Relaxed structures from a DFT study of atomic H adsorbed on Mo(110) precovered with 6.2 O per nm²

They can include metastable forms and reference structures, such as a clean host or a free molecule. Learned potentials proposed many of the starting structures, and made any amorphous part.

A slab (HMo64O7), relaxed in rev-vdW-DF2 with the first 32 atoms held:
72
Lattice="10.9074 0 0 -3.6358 10.2836 0 0 0 20" pbc="T T F"
Mo 0 0 6
Mo 2.727 0 6
Mo 5.454 0 6
Mo 8.181 0 6
Mo -0.909 2.571 6
Mo 1.818 2.571 6
Mo 4.545 2.571 6
Mo 7.272 2.571 6
Mo -1.818 5.142 6
Mo 0.909 5.142 6
Mo 3.636 5.142 6
Mo 6.363 5.142 6
Mo -2.727 7.713 6
Mo 0 7.713 6
Mo 2.727 7.713 6
Mo 5.454 7.713 6
Mo 0.909 1.285 8.226
Mo 3.636 1.285 8.226
Mo 6.363 1.285 8.226
Mo 9.089 1.285 8.226
Mo 0 3.856 8.226
Mo 2.727 3.856 8.226
Mo 5.454 3.856 8.226
Mo 8.181 3.856 8.226
Mo -0.909 6.427 8.226
Mo 1.818 6.427 8.226
Mo 4.545 6.427 8.226
Mo 7.272 6.427 8.226
Mo -1.818 8.998 8.226
Mo 0.909 8.998 8.226
Mo 3.636 8.998 8.226
Mo 6.363 8.998 8.226
Mo -0.907 2.571 10.428
Mo 4.539 2.574 10.437
Mo 0 7.712 10.432
Mo 2.728 7.711 10.433
Mo 5.458 7.71 10.435
Mo 8.176 7.712 10.422
Mo 1.814 2.575 10.466
Mo 7.264 2.574 10.471
Mo 0.911 5.146 10.492
Mo 3.626 5.158 10.494
Mo 6.345 5.165 10.485
Mo 9.083 5.152 10.479
Mo -3.628 10.273 10.493
Mo -0.899 10.272 10.502
Mo 1.825 10.269 10.491
Mo 4.555 10.272 10.501
Mo 0.804 1.373 12.65
Mo 8.266 3.751 12.58
Mo -0.994 6.476 12.628
Mo 3.591 1.34 12.69
Mo 9.052 1.331 12.688
Mo 6.248 1.357 12.651
Mo -0.008 3.847 12.703
Mo 2.806 3.784 12.653
Mo 5.482 3.816 12.69
Mo 1.734 6.471 12.692
Mo 4.468 6.461 12.691
Mo 7.213 6.463 12.693
Mo -1.725 8.966 12.701
Mo 1.018 8.976 12.693
Mo 3.736 8.961 12.697
Mo 6.469 8.954 12.691
H 8.559 5.478 13.685
O 3.095 5.437 13.818
O 5.882 5.42 13.835
O 0.353 5.476 13.832
O -3.087 9.998 13.819
O -0.374 10.014 13.833
O 2.377 9.996 13.83
O 5.088 10.008 13.83

A slab (HMo64O7), relaxed in rev-vdW-DF2 with the first 32 atoms held:
72
Lattice="10.9074 0 0 -3.6358 10.2836 0 0 0 20" pbc="T T F"
Mo 0 0 6
Mo 2.727 0 6
Mo 5.454 0 6
Mo 8.181 0 6
Mo -0.909 2.571 6
Mo 1.818 2.571 6
Mo 4.545 2.571 6
Mo 7.272 2.571 6
Mo -1.818 5.142 6
Mo 0.909 5.142 6
Mo 3.636 5.142 6
Mo 6.363 5.142 6
Mo -2.727 7.713 6
Mo 0 7.713 6
Mo 2.727 7.713 6
Mo 5.454 7.713 6
Mo 0.909 1.285 8.226
Mo 3.636 1.285 8.226
Mo 6.363 1.285 8.226
Mo 9.089 1.285 8.226
Mo 0 3.856 8.226
Mo 2.727 3.856 8.226
Mo 5.454 3.856 8.226
Mo 8.181 3.856 8.226
Mo -0.909 6.427 8.226
Mo 1.818 6.427 8.226
Mo 4.545 6.427 8.226
Mo 7.272 6.427 8.226
Mo -1.818 8.998 8.226
Mo 0.909 8.998 8.226
Mo 3.636 8.998 8.226
Mo 6.363 8.998 8.226
Mo 1.8 2.578 10.417
Mo 4.538 2.559 10.446
Mo 7.271 2.58 10.428
Mo -0.007 7.708 10.43
Mo 5.414 7.737 10.44
Mo 2.716 0.01 10.461
Mo 8.163 0.005 10.495
Mo 10.886 0.015 10.486
Mo 9.993 2.57 10.453
Mo -1.814 5.14 10.502
Mo 0.901 5.126 10.495
Mo 3.633 5.135 10.497
Mo 6.358 5.142 10.494
Mo 2.687 7.71 10.452
Mo 8.167 7.726 10.482
Mo 1.817 10.281 10.483
Mo 3.542 1.352 12.587
Mo 8.963 1.369 12.646
Mo 7.088 6.509 12.645
Mo -1.809 8.971 12.618
Mo 0.908 1.288 12.672
Mo 6.283 1.396 12.684
Mo 0.071 3.824 12.699
Mo 2.8 3.831 12.705
Mo 8.259 3.846 12.716
Mo 5.557 3.862 12.693
Mo -0.957 6.481 12.691
Mo 1.668 6.527 12.661
Mo 4.438 6.504 12.669
Mo 3.648 8.94 12.698
Mo 0.866 9.014 12.681
Mo 6.336 8.997 12.719
O 4.969 0.374 13.809
O -1.279 4.845 13.848
O 1.447 4.854 13.822
O 4.158 4.9 13.819
H -2.215 7.384 13.769
O -3.159 9.957 13.827
O 4.886 10.031 13.839
O 6.893 4.86 13.856

A slab (HMo64O7), relaxed in rev-vdW-DF2 with the first 32 atoms held:
72
Lattice="10.9074 0 0 -3.6358 10.2836 0 0 0 20" pbc="T T F"
Mo 0 0 6
Mo 2.727 0 6
Mo 5.454 0 6
Mo 8.181 0 6
Mo -0.909 2.571 6
Mo 1.818 2.571 6
Mo 4.545 2.571 6
Mo 7.272 2.571 6
Mo -1.818 5.142 6
Mo 0.909 5.142 6
Mo 3.636 5.142 6
Mo 6.363 5.142 6
Mo -2.727 7.713 6
Mo 0 7.713 6
Mo 2.727 7.713 6
Mo 5.454 7.713 6
Mo 0.909 1.285 8.226
Mo 3.636 1.285 8.226
Mo 6.363 1.285 8.226
Mo 9.089 1.285 8.226
Mo 0 3.856 8.226
Mo 2.727 3.856 8.226
Mo 5.454 3.856 8.226
Mo 8.181 3.856 8.226
Mo -0.909 6.427 8.226
Mo 1.818 6.427 8.226
Mo 4.545 6.427 8.226
Mo 7.272 6.427 8.226
Mo -1.818 8.998 8.226
Mo 0.909 8.998 8.226
Mo 3.636 8.998 8.226
Mo 6.363 8.998 8.226
Mo -0.894 2.577 10.435
Mo 1.802 2.583 10.414
Mo 4.533 2.563 10.444
Mo 7.278 2.564 10.437
Mo -0.004 7.711 10.436
Mo 5.419 7.72 10.428
Mo 2.721 0.006 10.46
Mo 5.455 0.003 10.493
Mo 8.175 0.015 10.495
Mo 10.89 0.022 10.477
Mo -1.811 5.137 10.5
Mo 0.913 5.138 10.495
Mo 3.636 5.131 10.502
Mo 6.358 5.131 10.489
Mo 2.711 7.714 10.465
Mo 8.163 7.732 10.485
Mo 3.554 1.349 12.575
Mo 7.082 6.501 12.64
Mo -1.787 8.971 12.632
Mo 0.89 1.294 12.657
Mo 6.287 1.345 12.71
Mo 8.997 1.368 12.677
Mo 0.089 3.814 12.697
Mo 2.818 3.834 12.706
Mo 8.285 3.828 12.701
Mo 5.558 3.857 12.683
Mo -0.942 6.483 12.686
Mo 1.683 6.518 12.665
Mo 4.464 6.494 12.696
Mo 6.345 8.933 12.697
Mo 0.848 9.011 12.696
Mo 3.69 8.955 12.662
H -2.238 7.374 13.748
O 7.722 0.311 13.828
O 4.88 0.374 13.815
O -1.266 4.849 13.832
O 6.927 4.838 13.839
O 1.454 4.856 13.825
O 4.169 4.878 13.838
O -3.245 9.957 13.814

A slab (HMo64O7), relaxed in rev-vdW-DF2 with the first 32 atoms held:
72
Lattice="10.9074 0 0 -3.6358 10.2836 0 0 0 20" pbc="T T F"
Mo 0 0 6
Mo 2.727 0 6
Mo 5.454 0 6
Mo 8.181 0 6
Mo -0.909 2.571 6
Mo 1.818 2.571 6
Mo 4.545 2.571 6
Mo 7.272 2.571 6
Mo -1.818 5.142 6
Mo 0.909 5.142 6
Mo 3.636 5.142 6
Mo 6.363 5.142 6
Mo -2.727 7.713 6
Mo 0 7.713 6
Mo 2.727 7.713 6
Mo 5.454 7.713 6
Mo 0.909 1.285 8.226
Mo 3.636 1.285 8.226
Mo 6.363 1.285 8.226
Mo 9.089 1.285 8.226
Mo 0 3.856 8.226
Mo 2.727 3.856 8.226
Mo 5.454 3.856 8.226
Mo 8.181 3.856 8.226
Mo -0.909 6.427 8.226
Mo 1.818 6.427 8.226
Mo 4.545 6.427 8.226
Mo 7.272 6.427 8.226
Mo -1.818 8.998 8.226
Mo 0.909 8.998 8.226
Mo 3.636 8.998 8.226
Mo 6.363 8.998 8.226
Mo 2.691 0.006 10.425
Mo 8.179 0.002 10.424
Mo 0.919 5.135 10.438
Mo 3.649 5.148 10.438
Mo 9.085 5.132 10.445
Mo 6.34 5.153 10.426
Mo 5.434 0.017 10.476
Mo 10.894 0.005 10.465
Mo -0.91 2.578 10.496
Mo 1.816 2.583 10.497
Mo 4.518 2.587 10.475
Mo 7.269 2.572 10.472
Mo -0.002 7.703 10.486
Mo 2.732 7.708 10.499
Mo 5.457 7.714 10.489
Mo 8.177 7.702 10.496
Mo 6.412 1.249 12.61
Mo 8.116 3.92 12.6
Mo 0.726 9.055 12.64
Mo 0.977 1.233 12.663
Mo 3.659 1.215 12.704
Mo 9.034 1.306 12.698
Mo -0.071 3.909 12.71
Mo 2.644 3.943 12.679
Mo 5.43 3.89 12.672
Mo -0.821 6.413 12.69
Mo 1.911 6.4 12.703
Mo 4.612 6.407 12.699
Mo 7.346 6.43 12.705
Mo -1.902 9.063 12.68
Mo 3.581 9.081 12.67
Mo 6.213 9.084 12.654
O 4.984 2.206 13.814
O 1.382 2.878 13.824
O 9.45 2.926 13.833
O 0.547 7.434 13.833
O 5.979 7.435 13.835
O -2.181 7.456 13.844
O 3.238 7.475 13.825
H 6.917 4.673 13.851
